Relaxed structures from a DFT study of these cases:
- Si2Cl6 adsorbed on a full inhibitor layer of butanethiol (bound by BuSH → C4H9* + S* + ½ H2; 2.7 per nm²) on bare W(110)
- the reaction Si2Cl6 → Si(SiCl3)Cl2* + Cl* at a full inhibitor layer of butanethiol (bound by BuSH → C4H9* + S* + ½ H2; 2.7 per nm²) on bare W(110)
- the reaction Si2Cl6 → Si2Cl5* + Cl* at a full inhibitor layer of butanethiol (bound by BuSH → C4H9* + S* + ½ H2; 2.7 per nm²) on bare W(110)
- the reaction [S]* + Si2Cl6 → Cl* + [S]Si(SiCl3)Cl2* at a full inhibitor layer of butanethiol (bound by BuSH → C4H9* + S* + ½ H2; 2.7 per nm²) on bare W(110)
- Si2Cl6 adsorbed on a full inhibitor layer of butanethiol (bound by BuSH → C4H9* + S* + ½ H2; 2.7 per nm²), less one molecule per cell, on bare W(110)
- the reaction Si2Cl6 → Si(SiCl3)Cl2* + Cl* at a full inhibitor layer of butanethiol (bound by BuSH → C4H9* + S* + ½ H2; 2.7 per nm²), less one molecule per cell, on bare W(110)

They can include metastable forms and reference structures, such as a clean host or a free molecule. Learned potentials proposed many of the starting structures, and made any amorphous part.

A slab (C16Cl6H36S4Si2W84), relaxed in r2SCAN+rVV10 with the first 42 atoms held:
148
Lattice="12.9382 0 0 -5.9863 11.47 0 0 0 27.5" pbc="T T F"
W 3.862 0.273 6
W 11.586 0.819 6
W 6.373 1.365 6
W 1.159 1.912 6
W 8.883 2.458 6
W 3.669 3.004 6
W -1.545 3.55 6
W 6.179 4.096 6
W 0.965 4.643 6
W 8.69 5.189 6
W 3.476 5.735 6
W -1.738 6.281 6
W 5.986 6.827 6
W 0.772 7.374 6
W 8.497 7.92 6
W 3.283 8.466 6
W -1.931 9.012 6
W 5.793 9.558 6
W 0.579 10.104 6
W -4.635 10.651 6
W 3.09 11.197 6
W 0 0 8.235
W 7.724 0.546 8.235
W 2.51 1.092 8.235
W 10.235 1.639 8.235
W 5.021 2.185 8.235
W -0.193 2.731 8.235
W 7.531 3.277 8.235
W 2.317 3.823 8.235
W 10.042 4.37 8.235
W 4.828 4.916 8.235
W -0.386 5.462 8.235
W 7.338 6.008 8.235
W 2.124 6.554 8.235
W -3.09 7.101 8.235
W 4.635 7.647 8.235
W -0.579 8.193 8.235
W 7.145 8.739 8.235
W 1.931 9.285 8.235
W -3.283 9.832 8.235
W 4.441 10.378 8.235
W -0.772 10.924 8.235
W -1.547 3.553 10.43
W 3.267 8.474 10.446
W 0.577 10.112 10.445
W 3.891 0.264 10.458
W 11.591 0.821 10.475
W 6.373 1.368 10.474
W 1.164 1.909 10.466
W 8.882 2.453 10.468
W 3.676 3.017 10.505
W 6.173 4.102 10.516
W 0.973 4.64 10.457
W 8.701 5.188 10.452
W 3.469 5.736 10.521
W -1.738 6.287 10.477
W 5.968 6.827 10.465
W 0.772 7.367 10.48
W 8.478 7.917 10.483
W -1.939 9.01 10.485
W 5.794 9.567 10.477
W -4.639 10.65 10.487
W 3.095 11.202 10.469
W 7.794 0.51 12.618
W 2.54 1.044 12.562
W -0.228 2.779 12.596
W 10.026 4.335 12.593
W 7.155 8.74 12.618
W 1.91 9.235 12.606
W 4.472 10.427 12.636
W -0.774 10.928 12.641
W 0.042 0.019 12.743
W 10.259 1.635 12.688
W 7.517 3.214 12.654
W 2.31 3.785 12.712
W 4.835 4.915 12.674
W -0.398 5.449 12.652
W 7.424 5.994 12.724
W 2.107 6.565 12.701
W -3.088 7.119 12.659
W 4.614 7.739 12.691
W -0.579 8.252 12.652
W -3.311 9.837 12.74
W 5.049 2.124 12.809
S 1.138 1.874 14.347
C 9.466 0.334 14.366
S 5.75 6.449 14.388
S -1.427 6.797 14.394
C 2.789 7.911 14.411
C -5.056 9.912 14.433
S 8.409 4.572 14.51
H 8.379 0.187 14.639
H 10.638 2.228 14.627
Cl 3.945 3.688 14.636
H 1.694 5.96 14.616
C 4.998 0.784 14.673
H 3.832 8.156 14.722
H 2.224 8.853 14.69
H -2.78 9.971 14.673
H 3.945 10.81 14.666
H 7.234 10.798 14.713
H -0.815 11.12 14.655
H 7.282 9.068 14.841
H 3.978 0.827 15.075
C 10.056 1.436 15.233
C 2.293 6.736 15.234
C -3.773 10.027 15.256
H 6.957 1.399 15.404
H 3.153 6.16 15.582
H 9.246 2.029 15.661
H -3.714 11.029 15.692
H 11.817 0.379 15.832
C 5.933 1.298 15.778
H -3.72 7.976 15.848
H 5.622 2.313 16.036
H 0.55 7.703 16.035
H 0.566 10.092 16.02
C 11.032 0.978 16.307
C -3.644 8.956 16.33
H -0.8 2.837 16.381
H 0.22 5.24 16.361
C 1.368 7.074 16.396
H -1.485 9.018 16.445
Si 8.091 4.956 16.687
C 0.794 10.658 16.928
H 1.855 10.929 16.887
H 10.496 0.309 16.991
C 5.915 0.435 17.042
H -4.499 9.051 17.005
C 11.641 2.146 17.067
C 0.816 5.825 17.066
H 1.944 7.675 17.11
C -2.349 9.071 17.111
H 4.879 0.159 17.258
Cl 9.9 5.686 17.326
H 1.622 5.187 17.437
Cl 5.89 8.078 17.36
H 10.875 2.705 17.607
Cl 7.887 3.163 17.699
H -2.307 10.018 17.652
H -0.555 1.803 17.79
Cl 4.685 5.039 17.818
H -2.257 8.268 17.843
H 0.656 9.987 17.778
H 6.251 1.03 17.895
H 0.174 6.082 17.911
Si 6.399 6.153 17.86
Cl 7.056 6.234 19.8

A slab (C16H36S4W84), relaxed in r2SCAN+rVV10 with the first 42 atoms held:
140
Lattice="12.9382 0 0 -5.9863 11.47 0 0 0 25" pbc="T T F"
W 3.862 0.273 6
W 11.586 0.819 6
W 6.373 1.365 6
W 1.159 1.912 6
W 8.883 2.458 6
W 3.669 3.004 6
W -1.545 3.55 6
W 6.179 4.096 6
W 0.965 4.643 6
W 8.69 5.189 6
W 3.476 5.735 6
W -1.738 6.281 6
W 5.986 6.827 6
W 0.772 7.374 6
W 8.497 7.92 6
W 3.283 8.466 6
W -1.931 9.012 6
W 5.793 9.558 6
W 0.579 10.104 6
W -4.635 10.651 6
W 3.09 11.197 6
W 0 0 8.235
W 7.724 0.546 8.235
W 2.51 1.092 8.235
W 10.235 1.639 8.235
W 5.021 2.185 8.235
W -0.193 2.731 8.235
W 7.531 3.277 8.235
W 2.317 3.823 8.235
W 10.042 4.37 8.235
W 4.828 4.916 8.235
W -0.386 5.462 8.235
W 7.338 6.008 8.235
W 2.124 6.554 8.235
W -3.09 7.101 8.235
W 4.635 7.647 8.235
W -0.579 8.193 8.235
W 7.145 8.739 8.235
W 1.931 9.285 8.235
W -3.283 9.832 8.235
W 4.441 10.378 8.235
W -0.772 10.924 8.235
W -1.537 3.54 10.417
W 0.574 10.111 10.446
W 3.866 0.258 10.469
W 11.588 0.823 10.475
W 6.371 1.366 10.463
W 1.166 1.905 10.483
W 8.884 2.454 10.478
W 3.673 2.988 10.488
W 6.188 4.114 10.488
W 0.977 4.635 10.462
W 8.703 5.195 10.472
W 3.476 5.754 10.497
W -1.741 6.281 10.491
W 5.973 6.834 10.462
W 0.77 7.368 10.484
W 8.484 7.917 10.481
W 3.27 8.473 10.46
W -1.944 9.003 10.492
W 5.785 9.558 10.473
W -4.629 10.66 10.497
W 3.09 11.203 10.471
W 7.783 0.522 12.642
W -0.199 2.743 12.629
W 7.528 3.232 12.646
W 2.348 3.868 12.648
W 10.047 4.317 12.606
W -0.421 5.454 12.639
W 7.14 8.754 12.637
W 1.913 9.242 12.605
W 4.458 10.417 12.63
W -0.779 10.928 12.622
W 2.583 1.087 12.705
W 10.273 1.629 12.699
W 5.077 2.191 12.663
W 4.785 4.85 12.657
W 7.323 6.063 12.704
W 2.101 6.554 12.706
W -3.123 7.107 12.706
W 4.63 7.702 12.729
W -0.59 8.263 12.657
W -3.335 9.795 12.74
W -5.947 11.449 12.674
C 9.456 0.355 14.39
C 4.44 0.937 14.418
S 1.396 2.463 14.411
S 8.496 4.666 14.389
S 5.619 6.23 14.44
S -1.41 6.816 14.406
C 2.816 7.923 14.388
C -5.079 9.956 14.431
H 10.595 2.281 14.609
H 2.273 8.891 14.644
H -1.097 11.374 14.616
H 8.36 0.227 14.657
H 3.364 0.732 14.67
H 1.637 6.033 14.663
H 3.861 8.154 14.722
H -2.818 9.827 14.717
H 3.931 10.842 14.705
H -5.654 10.892 14.707
H 7.186 9.142 14.805
C 10.033 1.485 15.231
H 5.899 2.309 15.302
C 2.268 6.798 15.251
C -3.811 9.932 15.287
C 4.934 1.85 15.563
H 9.216 2.082 15.647
H 3.099 6.194 15.625
H 4.216 2.669 15.662
H 11.85 0.528 15.825
H -3.889 7.847 15.792
H -3.694 10.899 15.785
H 0.569 7.886 15.976
H 0.195 10.844 16.167
C 11.034 1.083 16.302
H -0.871 2.981 16.34
C -3.79 8.804 16.314
C 1.366 7.26 16.389
H 0.179 5.454 16.514
H -1.636 8.761 16.533
H 7.197 0.67 16.802
C 6.25 0.14 16.945
C 5.082 1.117 16.901
H 10.543 0.392 16.997
C 11.582 2.296 17.039
H 1.965 7.899 17.048
H 8.262 8.912 16.95
H 4.144 0.593 17.122
C 0.778 6.093 17.168
C -2.528 8.825 17.162
H 10.78 2.842 17.543
H 1.566 5.477 17.608
H 5.21 1.866 17.689
H -2.461 9.746 17.749
H -0.618 2.008 17.79
H -2.506 7.982 17.853
H 0.311 11.095 17.907
H 0.132 6.443 17.974

A slab (C16H36S4W84), relaxed in r2SCAN+rVV10 with the first 42 atoms held:
140
Lattice="12.9382 0 0 -5.9863 11.47 0 0 0 25" pbc="T T F"
W 3.862 0.273 6
W 11.586 0.819 6
W 6.373 1.365 6
W 1.159 1.912 6
W 8.883 2.458 6
W 3.669 3.004 6
W -1.545 3.55 6
W 6.179 4.096 6
W 0.965 4.643 6
W 8.69 5.189 6
W 3.476 5.735 6
W -1.738 6.281 6
W 5.986 6.827 6
W 0.772 7.374 6
W 8.497 7.92 6
W 3.283 8.466 6
W -1.931 9.012 6
W 5.793 9.558 6
W 0.579 10.104 6
W -4.635 10.651 6
W 3.09 11.197 6
W 0 0 8.235
W 7.724 0.546 8.235
W 2.51 1.092 8.235
W 10.235 1.639 8.235
W 5.021 2.185 8.235
W -0.193 2.731 8.235
W 7.531 3.277 8.235
W 2.317 3.823 8.235
W 10.042 4.37 8.235
W 4.828 4.916 8.235
W -0.386 5.462 8.235
W 7.338 6.008 8.235
W 2.124 6.554 8.235
W -3.09 7.101 8.235
W 4.635 7.647 8.235
W -0.579 8.193 8.235
W 7.145 8.739 8.235
W 1.931 9.285 8.235
W -3.283 9.832 8.235
W 4.441 10.378 8.235
W -0.772 10.924 8.235
W -1.535 3.538 10.412
W 0.573 10.113 10.447
W 3.87 0.265 10.473
W 11.587 0.821 10.471
W 6.369 1.364 10.468
W 1.163 1.905 10.478
W 8.883 2.452 10.478
W 3.669 2.984 10.493
W 6.186 4.107 10.492
W 0.977 4.636 10.461
W 8.704 5.195 10.467
W 3.474 5.755 10.496
W -1.742 6.284 10.495
W 5.971 6.833 10.457
W 0.77 7.368 10.484
W 8.484 7.916 10.483
W 3.268 8.474 10.459
W -1.946 9.002 10.495
W 5.785 9.555 10.472
W -4.627 10.659 10.495
W 3.089 11.203 10.471
W 7.788 0.517 12.645
W -0.195 2.738 12.622
W 7.55 3.241 12.634
W 2.342 3.873 12.648
W 10.059 4.31 12.592
W 4.778 4.874 12.645
W -0.419 5.452 12.644
W 7.138 8.751 12.633
W 1.909 9.245 12.604
W 4.46 10.417 12.63
W -0.779 10.924 12.622
W 2.577 1.086 12.698
W 10.277 1.625 12.696
W 5.083 2.202 12.722
W 7.314 6.062 12.694
W 2.1 6.558 12.702
W -3.122 7.091 12.723
W 4.625 7.704 12.728
W -0.593 8.263 12.661
W -3.338 9.788 12.74
W -5.947 11.444 12.67
C 9.477 0.353 14.389
C 4.378 0.891 14.399
S 1.396 2.474 14.41
S 8.535 4.716 14.379
S 5.62 6.232 14.442
S -1.388 6.82 14.417
C 2.82 7.929 14.376
C -5.08 9.954 14.424
H 8.379 0.216 14.649
H 10.592 2.289 14.606
H 5.522 2.817 14.615
H 2.288 8.907 14.624
H 3.311 0.74 14.693
H 1.605 6.073 14.679
H 3.866 8.157 14.71
H -2.819 9.834 14.712
H 3.955 10.842 14.706
H -5.657 10.89 14.698
H -1.124 11.379 14.691
H 7.188 9.139 14.804
C 10.041 1.489 15.232
C 4.945 2.022 15.239
C 2.253 6.824 15.257
C -3.812 9.938 15.281
H 9.217 2.077 15.649
H 3.075 6.213 15.64
H 4.127 2.608 15.665
H 11.875 0.565 15.823
H 6.742 1.021 15.805
H -3.87 7.856 15.805
H -3.701 10.908 15.775
H 0.606 7.997 15.97
C 11.047 1.099 16.302
C 5.942 1.583 16.301
C -3.779 8.819 16.317
H -0.897 3.018 16.359
H 7.027 3.453 16.414
C 1.376 7.345 16.393
H -1.625 8.796 16.521
H 0.853 6.505 16.858
H 10.568 0.393 16.991
H 5.435 0.882 16.974
H 8.276 8.926 16.957
H 2.695 8.968 16.992
C 11.568 2.317 17.051
C 6.515 2.756 17.082
C -2.511 8.866 17.156
C 2.199 8.098 17.432
H 10.753 2.843 17.555
H 5.724 3.309 17.595
H -2.45 9.799 17.724
H -0.631 2.037 17.802
H 7.231 2.42 17.834
H 2.973 7.458 17.862
H -2.476 8.037 17.864
H 1.564 8.455 18.244

A slab (C16Cl6H36S4Si2W84), relaxed in r2SCAN+rVV10 with the first 42 atoms held:
148
Lattice="12.9382 0 0 -5.9863 11.47 0 0 0 27.5" pbc="T T F"
W 3.862 0.273 6
W 11.586 0.819 6
W 6.373 1.365 6
W 1.159 1.912 6
W 8.883 2.458 6
W 3.669 3.004 6
W -1.545 3.55 6
W 6.179 4.096 6
W 0.965 4.643 6
W 8.69 5.189 6
W 3.476 5.735 6
W -1.738 6.281 6
W 5.986 6.827 6
W 0.772 7.374 6
W 8.497 7.92 6
W 3.283 8.466 6
W -1.931 9.012 6
W 5.793 9.558 6
W 0.579 10.104 6
W -4.635 10.651 6
W 3.09 11.197 6
W 0 0 8.235
W 7.724 0.546 8.235
W 2.51 1.092 8.235
W 10.235 1.639 8.235
W 5.021 2.185 8.235
W -0.193 2.731 8.235
W 7.531 3.277 8.235
W 2.317 3.823 8.235
W 10.042 4.37 8.235
W 4.828 4.916 8.235
W -0.386 5.462 8.235
W 7.338 6.008 8.235
W 2.124 6.554 8.235
W -3.09 7.101 8.235
W 4.635 7.647 8.235
W -0.579 8.193 8.235
W 7.145 8.739 8.235
W 1.931 9.285 8.235
W -3.283 9.832 8.235
W 4.441 10.378 8.235
W -0.772 10.924 8.235
W -1.546 3.551 10.428
W 8.699 5.187 10.449
W 3.266 8.472 10.441
W 0.577 10.112 10.434
W 3.89 0.268 10.456
W 11.592 0.82 10.475
W 6.374 1.367 10.473
W 1.167 1.911 10.469
W 8.882 2.452 10.468
W 3.678 3.018 10.517
W 6.171 4.101 10.521
W 0.976 4.641 10.466
W 3.467 5.732 10.522
W -1.74 6.285 10.474
W 5.962 6.83 10.469
W 0.771 7.366 10.478
W 8.475 7.915 10.484
W -1.944 9.008 10.481
W 5.795 9.568 10.477
W -4.639 10.649 10.49
W 3.096 11.202 10.469
W 7.794 0.511 12.619
W 2.541 1.044 12.565
W -0.223 2.777 12.596
W 10.025 4.33 12.589
W -0.584 8.255 12.637
W 7.148 8.735 12.625
W 1.914 9.242 12.598
W 4.468 10.415 12.636
W -0.781 10.926 12.624
W 0.044 0.017 12.737
W 10.262 1.632 12.688
W 7.515 3.21 12.658
W 2.326 3.793 12.736
W 4.837 4.932 12.686
W -0.412 5.447 12.652
W 7.427 5.987 12.718
W 2.092 6.58 12.717
W -3.088 7.113 12.662
W 4.608 7.731 12.675
W -3.316 9.834 12.734
W 5.053 2.119 12.829
C 9.482 0.335 14.372
S 1.173 1.92 14.35
S 5.776 6.509 14.388
S -1.423 6.827 14.395
C -5.074 9.922 14.435
S 8.42 4.589 14.498
C 2.645 7.95 14.465
H 10.641 2.248 14.6
H 1.548 5.984 14.554
H -0.991 11.038 14.583
H 8.398 0.197 14.653
C 4.99 0.717 14.658
Cl 4.057 3.651 14.662
H 2.177 8.97 14.651
H -2.813 9.822 14.72
H 3.961 10.81 14.672
H 7.235 10.819 14.718
H 7.242 9.095 14.845
H 3.668 8.059 14.864
H 3.986 0.841 15.081
C 10.086 1.443 15.22
C 1.866 6.9 15.216
C -3.796 10.009 15.275
H 6.926 1.455 15.352
H 0.88 7.288 15.486
H 9.283 2.031 15.669
H -3.681 11.027 15.655
H 11.898 0.447 15.756
C 6.02 1 15.767
H 0.734 10.447 15.806
H -3.913 8 15.999
H 3.529 5.88 16.111
H 1.537 4.338 16.241
C 11.105 1.007 16.262
H -0.824 2.924 16.334
C 2.546 6.251 16.408
C -3.795 9.004 16.421
H 5.605 1.748 16.452
C 0.385 11.194 16.534
Si 8.17 4.981 16.699
H -1.658 8.813 16.717
H 10.619 0.307 16.952
C 11.691 2.187 17.023
C 1.692 5.129 16.982
H -4.682 9.204 17.028
H -0.533 10.782 16.957
H 2.723 7.025 17.162
H 8.341 0.296 17.251
H 0.706 5.5 17.276
Cl -2.912 5.659 17.263
C -2.552 9.077 17.287
Cl 5.832 7.991 17.447
H 10.926 2.689 17.617
C 1.419 11.354 17.637
H -0.451 1.865 17.697
Cl 7.962 3.167 17.664
H -2.422 10.086 17.686
H 2.158 4.679 17.859
Si 6.6 6.184 18.034
H -2.626 8.393 18.132
H 1.645 10.391 18.101
H 7.052 0.556 18.422
Cl 5.015 4.935 18.357
Cl 7.533 6.517 19.827

A slab (C12Cl6H27S3Si2W84), relaxed in r2SCAN+rVV10 with the first 42 atoms held:
134
Lattice="12.9382 0 0 -5.9863 11.47 0 0 0 27.5" pbc="T T F"
W 3.862 0.273 6
W 11.586 0.819 6
W 6.373 1.365 6
W 1.159 1.912 6
W 8.883 2.458 6
W 3.669 3.004 6
W -1.545 3.55 6
W 6.179 4.096 6
W 0.965 4.643 6
W 8.69 5.189 6
W 3.476 5.735 6
W -1.738 6.281 6
W 5.986 6.827 6
W 0.772 7.374 6
W 8.497 7.92 6
W 3.283 8.466 6
W -1.931 9.012 6
W 5.793 9.558 6
W 0.579 10.104 6
W -4.635 10.651 6
W 3.09 11.197 6
W 0 0 8.235
W 7.724 0.546 8.235
W 2.51 1.092 8.235
W 10.235 1.639 8.235
W 5.021 2.185 8.235
W -0.193 2.731 8.235
W 7.531 3.277 8.235
W 2.317 3.823 8.235
W 10.042 4.37 8.235
W 4.828 4.916 8.235
W -0.386 5.462 8.235
W 7.338 6.008 8.235
W 2.124 6.554 8.235
W -3.09 7.101 8.235
W 4.635 7.647 8.235
W -0.579 8.193 8.235
W 7.145 8.739 8.235
W 1.931 9.285 8.235
W -3.283 9.832 8.235
W 4.441 10.378 8.235
W -0.772 10.924 8.235
W -1.545 3.546 10.419
W 5.972 6.84 10.432
W 3.883 0.25 10.457
W 11.591 0.824 10.478
W 6.376 1.371 10.467
W 1.166 1.9 10.469
W 8.878 2.458 10.485
W 3.671 2.992 10.479
W 6.179 4.105 10.482
W 0.977 4.633 10.472
W 8.681 5.202 10.483
W 3.471 5.733 10.484
W -1.747 6.281 10.5
W 0.774 7.366 10.49
W 8.486 7.923 10.482
W 3.275 8.465 10.475
W -1.947 8.993 10.492
W 5.799 9.57 10.472
W 0.578 10.114 10.46
W -4.63 10.658 10.496
W 3.094 11.203 10.481
W 2.598 1.078 12.618
W -0.236 2.771 12.61
W 10.061 4.305 12.619
W 4.801 4.904 12.603
W 7.11 8.709 12.62
W 1.915 9.224 12.641
W 4.467 10.436 12.632
W -0.746 10.92 12.604
W 0.055 0.021 12.712
W 7.775 0.526 12.657
W 10.249 1.639 12.713
W 5.055 2.197 12.656
W 7.523 3.277 12.662
W 2.332 3.814 12.654
W -0.42 5.448 12.656
W 7.273 6.051 12.655
W 2.133 6.53 12.73
W -3.123 7.083 12.722
W 4.622 7.682 12.654
W -0.571 8.239 12.66
W -3.307 9.823 12.742
C 9.463 0.361 14.412
S 1.305 2.119 14.358
S 8.48 4.845 14.375
S -1.37 6.848 14.434
C 2.892 7.852 14.392
C -5.053 9.942 14.377
H 10.536 2.328 14.607
H 1.762 5.906 14.602
H 8.372 0.222 14.684
H 3.974 7.952 14.705
H 2.449 8.867 14.656
H 7.207 9.09 14.691
H 7.273 10.835 14.704
H 3.949 10.85 14.717
H -2.827 9.712 14.756
C 10.048 1.492 15.246
C 2.223 6.779 15.231
C -3.824 9.882 15.289
Cl 5.052 2.745 15.506
H 11.946 0.625 15.694
H 9.239 2.055 15.721
H 4.028 5.721 15.67
H 1.327 7.181 15.712
H 8.85 7.815 15.789
H -3.679 10.855 15.765
Cl -0.412 10.967 15.986
C 11.133 1.115 16.241
H 2.157 4.145 16.214
C 3.144 6.073 16.217
H -0.9 3.081 16.275
C -3.948 8.761 16.324
H -1.847 8.444 16.738
H 10.73 0.378 16.943
Si 5.135 1.254 16.919
C 2.461 4.916 16.928
H 3.495 6.818 16.941
H 8.067 8.942 16.888
C 11.662 2.335 16.981
C -2.77 8.658 17.277
H 1.567 5.252 17.46
H 10.873 2.802 17.575
H -0.456 2.069 17.65
H 3.13 4.451 17.654
H -2.631 9.583 17.839
Cl 3.33 1.135 17.862
Cl 7.69 3.535 17.976
H -2.93 7.849 17.993
Cl 8.257 0.295 18.382
Si 6.834 1.755 18.462
Cl 6.082 1.854 20.351

A slab (C12Cl6H27S3Si2W84), relaxed in r2SCAN+rVV10 with the first 42 atoms held:
134
Lattice="12.9382 0 0 -5.9863 11.47 0 0 0 27.5" pbc="T T F"
W 3.862 0.273 6
W 11.586 0.819 6
W 6.373 1.365 6
W 1.159 1.912 6
W 8.883 2.458 6
W 3.669 3.004 6
W -1.545 3.55 6
W 6.179 4.096 6
W 0.965 4.643 6
W 8.69 5.189 6
W 3.476 5.735 6
W -1.738 6.281 6
W 5.986 6.827 6
W 0.772 7.374 6
W 8.497 7.92 6
W 3.283 8.466 6
W -1.931 9.012 6
W 5.793 9.558 6
W 0.579 10.104 6
W -4.635 10.651 6
W 3.09 11.197 6
W 0 0 8.235
W 7.724 0.546 8.235
W 2.51 1.092 8.235
W 10.235 1.639 8.235
W 5.021 2.185 8.235
W -0.193 2.731 8.235
W 7.531 3.277 8.235
W 2.317 3.823 8.235
W 10.042 4.37 8.235
W 4.828 4.916 8.235
W -0.386 5.462 8.235
W 7.338 6.008 8.235
W 2.124 6.554 8.235
W -3.09 7.101 8.235
W 4.635 7.647 8.235
W -0.579 8.193 8.235
W 7.145 8.739 8.235
W 1.931 9.285 8.235
W -3.283 9.832 8.235
W 4.441 10.378 8.235
W -0.772 10.924 8.235
W 3.88 0.247 10.449
W -1.544 3.546 10.412
W 5.969 6.838 10.432
W 11.592 0.822 10.479
W 6.38 1.376 10.466
W 1.166 1.899 10.47
W 8.874 2.457 10.486
W 3.67 2.995 10.477
W 6.18 4.106 10.486
W 0.974 4.633 10.472
W 8.68 5.204 10.481
W 3.47 5.73 10.485
W -1.748 6.282 10.503
W 0.773 7.368 10.492
W 8.489 7.923 10.487
W 3.275 8.464 10.473
W -1.948 8.99 10.494
W 5.801 9.57 10.472
W 0.58 10.115 10.459
W -4.629 10.658 10.5
W 3.096 11.203 10.481
W 2.618 1.083 12.617
W 5.065 2.191 12.626
W -0.243 2.778 12.601
W 10.064 4.296 12.6
W 4.804 4.881 12.62
W 7.262 6.054 12.648
W 4.625 7.678 12.648
W 7.118 8.71 12.622
W 1.918 9.224 12.642
W 4.466 10.436 12.634
W -0.746 10.928 12.592
W 0.062 0.024 12.725
W 7.764 0.532 12.668
W 10.245 1.637 12.707
W 7.518 3.296 12.689
W 2.334 3.805 12.661
W -0.425 5.451 12.661
W 2.134 6.524 12.726
W -3.129 7.068 12.749
W -0.569 8.246 12.662
W -3.309 9.817 12.75
S 1.238 2.033 14.345
C 9.457 0.359 14.396
S 8.57 4.972 14.362
S -1.34 6.864 14.44
C 2.908 7.839 14.382
C -5.045 9.942 14.383
H 10.569 2.292 14.637
H 1.758 5.905 14.591
H 2.472 8.854 14.648
H 8.367 0.221 14.673
H 3.992 7.937 14.695
H 7.264 9.072 14.73
H -2.785 9.936 14.707
H 3.933 10.841 14.702
H 7.24 10.821 14.685
C 2.242 6.766 15.221
C 10.039 1.476 15.255
C -3.797 9.995 15.261
H 4.041 5.685 15.63
H 9.224 2.046 15.709
H 1.356 7.172 15.718
H -3.726 10.988 15.715
H 11.892 0.544 15.768
H -3.796 7.927 15.834
H 2.16 4.117 16.141
C 3.163 6.036 16.188
C 11.071 1.05 16.286
C -3.738 8.904 16.324
Cl 4.263 1.433 16.396
H -0.895 2.98 16.405
H -1.587 8.936 16.547
Cl 1.19 10.29 16.77
C 2.473 4.868 16.873
H 3.523 6.762 16.926
H 10.612 0.312 16.954
Cl 6.914 3.318 17.01
H -4.631 8.999 16.954
C 11.599 2.238 17.075
C -2.481 9.008 17.171
H 1.583 5.199 17.415
H 10.794 2.727 17.629
H 3.138 4.38 17.586
H -2.446 9.963 17.702
H -0.572 1.933 17.789
Si 5.664 1.915 17.784
H -2.435 8.209 17.913
Si 6.87 0.009 18.398
Cl 8.667 0.583 19.171
Cl 4.772 2.659 19.463
Cl -0.143 10.426 19.803

A slab (C12Cl6H27S3Si2W84), relaxed in r2SCAN+rVV10 with the first 42 atoms held:
134
Lattice="12.9382 0 0 -5.9863 11.47 0 0 0 27.5" pbc="T T F"
W 3.862 0.273 6
W 11.586 0.819 6
W 6.373 1.365 6
W 1.159 1.912 6
W 8.883 2.458 6
W 3.669 3.004 6
W -1.545 3.55 6
W 6.179 4.096 6
W 0.965 4.643 6
W 8.69 5.189 6
W 3.476 5.735 6
W -1.738 6.281 6
W 5.986 6.827 6
W 0.772 7.374 6
W 8.497 7.92 6
W 3.283 8.466 6
W -1.931 9.012 6
W 5.793 9.558 6
W 0.579 10.104 6
W -4.635 10.651 6
W 3.09 11.197 6
W 0 0 8.235
W 7.724 0.546 8.235
W 2.51 1.092 8.235
W 10.235 1.639 8.235
W 5.021 2.185 8.235
W -0.193 2.731 8.235
W 7.531 3.277 8.235
W 2.317 3.823 8.235
W 10.042 4.37 8.235
W 4.828 4.916 8.235
W -0.386 5.462 8.235
W 7.338 6.008 8.235
W 2.124 6.554 8.235
W -3.09 7.101 8.235
W 4.635 7.647 8.235
W -0.579 8.193 8.235
W 7.145 8.739 8.235
W 1.931 9.285 8.235
W -3.283 9.832 8.235
W 4.441 10.378 8.235
W -0.772 10.924 8.235
W -1.545 3.547 10.397
W 5.962 6.836 10.418
W 3.894 0.265 10.483
W 11.597 0.818 10.467
W 6.372 1.361 10.494
W 1.175 1.9 10.469
W 8.871 2.456 10.478
W 3.668 3.007 10.507
W 6.172 4.081 10.504
W 0.971 4.633 10.461
W 8.679 5.2 10.468
W 3.462 5.726 10.494
W -1.75 6.282 10.494
W 0.773 7.365 10.482
W 8.491 7.922 10.479
W 3.276 8.465 10.463
W -1.944 9.001 10.498
W 5.801 9.571 10.469
W 0.579 10.118 10.456
W -4.629 10.656 10.495
W 3.1 11.202 10.47
W 7.8 0.529 12.645
W 2.601 1.033 12.622
W -0.236 2.785 12.57
W 10.081 4.285 12.581
W 4.856 4.969 12.614
W 7.255 6.042 12.635
W -0.566 8.215 12.629
W 7.09 8.692 12.598
W 1.936 9.238 12.604
W 4.474 10.432 12.628
W 0.068 0.027 12.733
W 10.262 1.632 12.692
W 7.545 3.292 12.682
W 2.315 3.78 12.713
W -0.419 5.439 12.655
W 2.118 6.556 12.692
W -3.13 7.035 12.732
W 4.615 7.684 12.658
W -3.315 9.811 12.738
W -0.727 10.878 12.701
W 5.08 2.141 12.856
S 1.115 1.924 14.314
S 8.648 5.08 14.324
C -5.075 9.876 14.346
C 9.499 0.364 14.385
S -1.342 6.855 14.424
C 2.831 7.902 14.378
H 10.659 2.282 14.563
Cl 4.02 3.892 14.596
H 2.417 8.932 14.627
H 7.164 9.025 14.633
H 8.41 0.249 14.673
H 1.799 5.939 14.657
H 3.91 7.983 14.708
H -2.875 9.561 14.724
H 3.969 10.845 14.695
H 7.261 10.771 14.69
Si 5.121 1.174 15.202
C 10.114 1.484 15.208
C 2.113 6.881 15.245
C -3.861 9.778 15.261
Cl -0.514 10.498 15.323
H 1.147 7.286 15.556
H 11.98 0.573 15.73
H 9.323 2.088 15.656
H -3.678 10.741 15.735
H 8.816 7.71 15.801
H 3.892 6.045 16.121
C 11.158 1.085 16.239
H -0.861 3.047 16.316
C -4.003 8.673 16.309
C 2.901 6.372 16.446
Cl 3.394 1.297 16.46
H 1.97 4.41 16.518
H -1.912 8.363 16.792
H 7.999 8.862 16.848
H 10.707 0.363 16.925
Cl 7.412 3.534 16.948
C 11.676 2.296 17.002
Si 6.498 1.7 17.122
H 3.06 7.225 17.116
C 2.171 5.256 17.181
C -2.845 8.623 17.293
Cl 7.971 0.276 17.442
H 10.872 2.762 17.576
H 1.211 5.608 17.568
H -0.466 2.017 17.693
H -2.705 9.588 17.786
H 2.759 4.885 18.021
H -3.031 7.872 18.062
Cl 5.523 1.775 18.93
